Relaxed crystal structures

ScGa3 (Pm-3m), relaxed in r2SCAN:
{"group": "Pm-3m", "cell": {"a": 4.073}, "sites": [["Sc", "1a", 0, 0, 0], ["Ga", "3c", 0, 0.5, 0.5]]}

Sc3InB (Pm-3m), relaxed in r2SCAN:
{"group": "Pm-3m", "cell": {"a": 4.681}, "sites": [["In", "1a", 0, 0, 0], ["B", "1b", 0.5, 0.5, 0.5], ["Sc", "3c", 0, 0.5, 0.5]]}

ScTa2Au2 (I4/mmm), relaxed in r2SCAN:
{"group": "I4/mmm", "cell": {"a": 3.331, "c": 16.793}, "sites": [["Sc", "2a", 0, 0, 0], ["Au", "4e", 0, 0, 0.3934], ["Ta", "4e", 0, 0, 0.2056]]}

Sc3ReAu2 (P-3m1), relaxed in r2SCAN:
{"group": "P-3m1", "cell": {"a": 4.696, "c": 5.767}, "sites": [["Re", "1a", 0, 0, 0], ["Sc", "1b", 0, 0, 0.5], ["Sc", "2d", "1/3", "2/3", 0.157], ["Au", "2d", "1/3", "2/3", 0.6755]]}

ScHf2NbAu2 (P4/mmm), relaxed in r2SCAN:
{"group": "P4/mmm", "cell": {"a": 3.347, "c": 10.473}, "sites": [["Sc", "1a", 0, 0, 0], ["Au", "2h", 0.5, 0.5, 0.1721], ["Hf", "2g", 0, 0, 0.336], ["Nb", "1d", 0.5, 0.5, 0.5]]}

ScZr2NbAu2 (P4/mmm), relaxed in r2SCAN:
{"group": "P4/mmm", "cell": {"a": 3.387, "c": 10.378}, "sites": [["Sc", "1a", 0, 0, 0], ["Au", "2h", 0.5, 0.5, 0.1672], ["Zr", "2g", 0, 0, 0.3362], ["Nb", "1d", 0.5, 0.5, 0.5]]}

ScHf2NbCu2 (P4/mmm), relaxed in r2SCAN:
{"group": "P4/mmm", "cell": {"a": 3.225, "c": 10.386}, "sites": [["Sc", "1a", 0, 0, 0], ["Cu", "2h", 0.5, 0.5, 0.166], ["Hf", "2g", 0, 0, 0.3181], ["Nb", "1d", 0.5, 0.5, 0.5]]}

ScHf3AuZn (P4mm), relaxed in r2SCAN:
{"group": "P4mm", "cell": {"a": 3.209, "c": 11.647}, "sites": [["Au", "1a", 0, 0, 0], ["Sc", "1b", 0.5, 0.5, 0.1646], ["Hf", "1a", 0, 0, 0.3532], ["Zn", "1b", 0.5, 0.5, 0.5055], ["Hf", "1a", 0, 0, 0.662], ["Hf", "1b", 0.5, 0.5, 0.838]]}

ScHf2Hg2 (I4/mmm), relaxed in r2SCAN:
{"group": "I4/mmm", "cell": {"a": 3.275, "c": 19.927}, "sites": [["Sc", "2a", 0, 0, 0], ["Hg", "4e", 0, 0, 0.4022], ["Hf", "4e", 0, 0, 0.1997]]}
